Relaxed structures: P4/nmm CaHCl(001) on C2/c BiVO4(11-1)

7 cells of CaHCl(001) on 3 of BiVO4(11-1), with [110] along [101]; the film is strained by +0.6% and −5.0% in the plane and +4.0% along its normal. The learned potential PET-MAD placed the film on the substrate, for up to three pairs of terminations. DFT then relaxed up to 6 Å on each side of the interface, with the rest of the substrate held and the rest of the film rigid, and the same atoms of each slab alone.

The interface (24 Bi, 42 Ca, 42 Cl, 42 H, 96 O and 24 V atoms), relaxed in r2SCAN+rVV10:
270
Lattice="5.1177 0 0 2.5564 18.9647 0 0 0 53.76" pbc="T T F"
O 0.85 4.453 7.163
O 3.408 10.774 7.163
O 5.966 17.096 7.163
Bi 5.084 0.012 7.384
Bi 2.524 6.333 7.384
Bi 5.082 12.655 7.384
O 4.489 2.168 7.566
O 1.929 8.49 7.566
O 4.487 14.811 7.566
O 1.833 1.114 8.021
O 4.391 7.436 8.021
O 6.949 13.757 8.021
V 5.01 3.641 8.232
V 2.45 9.962 8.232
V 5.008 16.284 8.232
O 3.582 4.681 8.518
O 6.14 11.002 8.518
O 3.581 17.324 8.518
O 1.437 6.241 9.233
O 3.995 12.562 9.233
O 6.553 18.884 9.233
V 2.586 0.969 9.52
V 5.144 7.29 9.52
V 2.584 13.612 9.52
O 0.704 3.413 9.776
O 3.262 9.735 9.776
O 5.82 16.056 9.776
O 3.255 2.368 10.29
O 5.813 8.69 10.29
O 3.253 15.011 10.29
O 1.401 0.374 10.552
Bi 2.519 4.568 10.623
O 3.959 6.695 10.552
Bi 5.077 10.89 10.623
O 6.517 13.017 10.552
Bi 2.518 17.212 10.623
Bi 5.099 2.014 11.855
Bi 2.539 8.335 11.855
Bi 5.098 14.657 11.855
O 1.248 6.221 11.993
O 3.806 12.543 11.993
O 6.364 18.864 11.993
O 4.397 4.277 12.206
O 1.838 10.598 12.206
O 4.396 16.92 12.206
O 1.839 3.327 12.626
O 4.397 9.648 12.626
O 6.955 15.97 12.626
V 5.121 5.631 13.004
V 2.561 11.953 13.004
V 5.119 18.274 13.004
O 1.292 0.441 13.283
O 3.85 6.762 13.283
O 6.408 13.084 13.283
O 3.833 1.874 13.885
O 1.273 8.196 13.885
O 3.831 14.517 13.885
V 2.562 3.005 14.164
V 5.12 9.327 14.164
V 2.56 15.649 14.164
O 0.726 5.309 14.543
O 3.284 11.631 14.543
O 5.842 17.953 14.543
O 3.285 4.359 14.962
O 5.843 10.681 14.962
O 3.283 17.003 14.962
O 1.291 2.45 15.189
O 3.849 8.772 15.189
O 6.407 15.093 15.189
Bi 5.121 0.347 15.339
Bi 2.561 6.668 15.339
Bi 5.119 12.99 15.339
Bi 5.12 4.034 16.504
Bi 2.56 10.355 16.504
Bi 5.118 16.677 16.504
O 3.832 1.93 16.654
O 1.272 8.252 16.654
O 3.83 14.573 16.654
O 1.838 0.021 16.88
O 4.396 6.343 16.88
O 1.836 12.664 16.88
O 1.837 5.393 17.3
O 4.395 11.714 17.3
O 6.953 18.036 17.3
V 2.561 1.375 17.678
V 5.119 7.697 17.678
V 2.559 14.018 17.678
O 1.29 2.506 17.958
O 3.848 8.828 17.958
O 6.406 15.15 17.958
O 3.831 3.94 18.559
O 6.389 10.261 18.559
O 3.829 16.583 18.559
V 2.56 5.071 18.839
V 5.118 11.393 18.839
V 2.558 17.714 18.839
O 3.284 1.054 19.217
O 5.842 7.375 19.217
O 3.282 13.697 19.217
O 0.69 0.129 19.603
O 3.252 6.449 19.588
O 5.807 12.775 19.595
O 1.306 4.484 19.855
O 3.864 10.813 19.851
O 6.43 17.131 19.864
Bi 5.135 2.396 19.968
Bi 2.569 8.716 19.983
Bi 5.137 15.039 19.983
Bi 5.159 6.144 21.188
Bi 2.61 12.469 21.201
Bi 5.144 18.785 21.235
O 3.712 3.99 21.295
O 6.285 10.324 21.3
O 3.728 16.66 21.312
O 4.414 8.332 21.534
O 1.839 2.008 21.557
O 6.969 14.672 21.556
O 1.84 7.293 22.001
O 4.366 0.964 22.14
O 4.4 13.613 22.07
V 2.519 3.406 22.323
V 5.084 9.73 22.318
V 2.52 16.07 22.331
O 1.105 4.453 22.596
O 3.685 10.794 22.568
O 6.225 17.122 22.633
O 4.072 6.023 23.294
O 6.675 12.371 23.314
O 4.056 18.677 23.34
V 2.657 7.083 23.549
V 5.227 13.385 23.605
V 5.188 0.737 23.668
O 3.259 3.269 23.837
O 5.818 9.598 23.834
O 3.251 15.894 23.835
O 3.191 8.554 24.196
O 0.598 2.211 24.327
O 5.707 14.847 24.317
Bi 5.117 4.388 24.434
Bi 2.59 10.708 24.419
Bi 5.122 17.033 24.468
O 1.665 6.318 24.617
O 4.287 12.527 24.662
O 6.793 18.884 24.766
Cl 1.396 0.103 27.416
Cl 3.927 2.899 27.433
Cl 3.909 8.294 27.483
Cl 6.455 11.004 27.491
Cl 3.905 13.736 27.538
Cl 6.494 16.395 27.476
Cl 1.345 5.527 27.557
Ca 3.939 0.148 28.557
Ca 1.368 2.851 28.637
Ca 1.352 8.27 28.647
Ca 3.911 5.569 28.697
Ca 3.911 11.003 28.69
Ca 6.471 13.715 28.654
Ca 3.924 16.4 28.687
H 2.656 1.496 29.938
H 5.203 1.495 29.936
H 2.641 4.196 29.989
H 5.196 4.195 29.991
H 2.631 6.928 29.989
H 5.196 6.928 29.991
H 2.628 9.638 29.981
H 5.199 9.639 29.982
H 2.626 12.345 29.989
H 5.2 12.345 29.989
H 2.629 15.066 29.997
H 5.207 15.065 29.996
H 2.637 17.772 29.959
H 5.216 17.771 29.961
Ca 1.367 0.153 31.279
Ca 3.922 2.844 31.301
Ca 1.358 5.561 31.313
Ca 3.916 8.282 31.311
Ca 6.475 10.991 31.323
Ca 3.916 13.705 31.308
Ca 6.479 16.422 31.315
Cl 3.92 0.152 32.413
Cl 1.361 2.861 32.413
Cl 3.919 5.571 32.413
Cl 1.36 8.28 32.413
Cl 3.919 10.989 32.413
Cl 6.477 13.698 32.413
Cl 3.918 16.407 32.413
Cl 1.366 0.152 34.578
Cl 3.924 2.861 34.578
Cl 1.365 5.57 34.578
Cl 3.924 8.279 34.578
Cl 6.482 10.988 34.578
Cl 3.923 13.698 34.578
Cl 6.481 16.407 34.578
Ca 3.923 0.151 35.692
Ca 1.364 2.86 35.692
Ca 3.923 5.569 35.692
Ca 1.363 8.279 35.692
Ca 3.922 10.988 35.692
Ca 6.48 13.697 35.692
Ca 3.921 16.406 35.692
H 2.643 1.503 37.035
H 5.2 1.508 37.035
H 2.641 4.217 37.035
H 5.202 4.213 37.035
H 2.643 6.922 37.035
H 5.199 6.926 37.035
H 2.64 9.636 37.035
H 5.201 9.631 37.035
H 2.642 12.34 37.035
H 5.199 12.345 37.035
H 5.2 15.05 37.035
H 2.639 15.054 37.035
H 2.641 17.759 37.035
H 5.198 17.763 37.035
Ca 1.361 0.153 38.378
Ca 3.919 2.862 38.378
Ca 1.36 5.572 38.378
Ca 3.919 8.281 38.378
Ca 6.477 10.99 38.378
Ca 3.918 13.699 38.378
Ca 6.477 16.408 38.378
Cl 3.92 0.152 39.493
Cl 1.361 2.861 39.493
Cl 3.919 5.571 39.493
Cl 1.36 8.28 39.493
Cl 3.919 10.989 39.493
Cl 6.477 13.698 39.493
Cl 3.918 16.407 39.493
Cl 1.366 0.152 41.657
Cl 3.924 2.861 41.657
Cl 1.365 5.57 41.657
Cl 3.924 8.279 41.657
Cl 6.482 10.988 41.657
Cl 3.923 13.698 41.657
Cl 6.481 16.407 41.657
Ca 3.921 0.152 42.772
Ca 1.362 2.861 42.772
Ca 3.92 5.57 42.772
Ca 1.361 8.28 42.772
Ca 3.92 10.989 42.772
Ca 6.478 13.698 42.772
Ca 3.919 16.407 42.772
H 2.641 1.506 44.109
H 5.205 1.508 44.108
H 2.646 4.218 44.108
H 5.199 4.215 44.109
H 2.64 6.924 44.109
H 5.204 6.927 44.108
H 2.645 9.636 44.108
H 5.199 9.633 44.109
H 2.64 12.342 44.109
H 5.203 12.345 44.108
H 2.644 15.054 44.108
H 5.198 15.052 44.109
H 2.639 17.761 44.109
H 5.203 17.764 44.108
Ca 1.367 0.155 45.438
Ca 3.926 2.864 45.438
Ca 1.367 5.573 45.438
Ca 3.925 8.282 45.438
Ca 6.484 10.992 45.438
Ca 3.925 13.701 45.438
Ca 6.483 16.41 45.438
Cl 3.927 0.157 46.635
Cl 1.367 2.866 46.635
Cl 3.926 5.575 46.635
Cl 1.367 8.284 46.635
Cl 3.925 10.993 46.635
Cl 6.484 13.703 46.635
Cl 3.925 16.412 46.635

The strained slab of P4/nmm CaHCl(001) alone (42 Ca, 42 Cl and 42 H atoms), relaxed in r2SCAN+rVV10:
126
Lattice="5.1177 0 0 2.5564 18.9647 0 0 0 33.6" pbc="T T F"
Cl 1.367 0.154 7.202
Cl 3.925 2.863 7.202
Cl 1.366 5.571 7.202
Cl 3.924 8.281 7.201
Cl 6.483 10.991 7.203
Cl 3.924 13.701 7.202
Cl 6.482 16.41 7.202
Ca 3.925 0.154 8.394
Ca 1.366 2.865 8.395
Ca 3.924 5.573 8.398
Ca 1.365 8.281 8.395
Ca 3.924 10.992 8.396
Ca 6.482 13.701 8.395
Ca 3.923 16.41 8.398
H 2.645 1.506 9.727
H 5.203 1.506 9.727
H 2.644 4.215 9.728
H 5.204 4.216 9.728
H 2.644 6.925 9.728
H 5.203 6.925 9.728
H 2.643 9.633 9.727
H 5.203 9.633 9.728
H 2.643 12.343 9.727
H 5.202 12.343 9.727
H 2.643 15.052 9.727
H 5.202 15.052 9.728
H 2.642 17.761 9.728
H 5.202 17.761 9.727
Ca 1.368 0.152 11.06
Ca 3.926 2.859 11.06
Ca 1.367 5.57 11.063
Ca 3.925 8.279 11.061
Ca 6.484 10.988 11.061
Ca 3.925 13.697 11.061
Ca 6.483 16.407 11.062
Cl 3.927 0.148 12.177
Cl 1.367 2.857 12.177
Cl 3.926 5.566 12.177
Cl 1.367 8.276 12.177
Cl 3.925 10.985 12.177
Cl 6.484 13.694 12.177
Cl 3.925 16.403 12.177
Cl 1.373 0.147 14.341
Cl 3.931 2.857 14.341
Cl 1.372 5.566 14.341
Cl 3.93 8.275 14.341
Cl 6.489 10.984 14.341
Cl 3.93 13.694 14.341
Cl 6.488 16.403 14.341
Ca 3.93 0.147 15.456
Ca 1.371 2.856 15.456
Ca 3.929 5.565 15.456
Ca 1.37 8.274 15.456
Ca 3.929 10.984 15.456
Ca 6.487 13.693 15.456
Ca 3.928 16.402 15.456
H 2.65 1.499 16.799
H 5.207 1.504 16.799
H 2.647 4.213 16.799
H 5.209 4.209 16.799
H 2.649 6.918 16.799
H 5.206 6.922 16.799
H 2.647 9.632 16.799
H 5.208 9.627 16.799
H 2.649 12.336 16.799
H 5.205 12.341 16.799
H 5.207 15.046 16.799
H 2.646 15.05 16.799
H 2.648 17.755 16.799
H 5.205 17.759 16.799
Ca 1.368 0.149 18.142
Ca 3.926 2.858 18.142
Ca 1.367 5.567 18.142
Ca 3.925 8.277 18.142
Ca 6.484 10.986 18.142
Ca 3.925 13.695 18.142
Ca 6.483 16.404 18.142
Cl 3.927 0.148 19.256
Cl 1.367 2.857 19.256
Cl 3.926 5.566 19.256
Cl 1.367 8.276 19.256
Cl 3.925 10.985 19.256
Cl 6.484 13.694 19.256
Cl 3.925 16.403 19.256
Cl 1.373 0.147 21.421
Cl 3.931 2.857 21.421
Cl 1.372 5.566 21.421
Cl 3.93 8.275 21.421
Cl 6.489 10.984 21.421
Cl 3.93 13.694 21.421
Cl 6.488 16.403 21.421
Ca 3.928 0.148 22.536
Ca 1.369 2.857 22.536
Ca 3.927 5.566 22.536
Ca 1.368 8.276 22.536
Ca 3.926 10.985 22.536
Ca 6.485 13.694 22.536
Ca 3.926 16.403 22.536
H 2.648 1.502 23.873
H 5.212 1.504 23.872
H 2.652 4.213 23.872
H 5.206 4.211 23.873
H 2.647 6.92 23.873
H 5.211 6.923 23.872
H 2.652 9.632 23.872
H 5.205 9.629 23.873
H 2.646 12.338 23.873
H 5.21 12.341 23.872
H 5.205 15.048 23.873
H 2.651 15.05 23.872
H 2.646 17.757 23.873
H 5.209 17.76 23.872
Ca 1.374 0.15 25.202
Ca 3.933 2.86 25.202
Ca 1.373 5.569 25.202
Ca 3.932 8.278 25.202
Ca 6.49 10.987 25.202
Ca 3.931 13.697 25.202
Ca 6.49 16.406 25.202
Cl 3.933 0.152 26.399
Cl 1.374 2.862 26.399
Cl 3.933 5.571 26.399
Cl 1.373 8.28 26.399
Cl 3.932 10.989 26.399
Cl 6.49 13.699 26.399
Cl 3.931 16.408 26.399
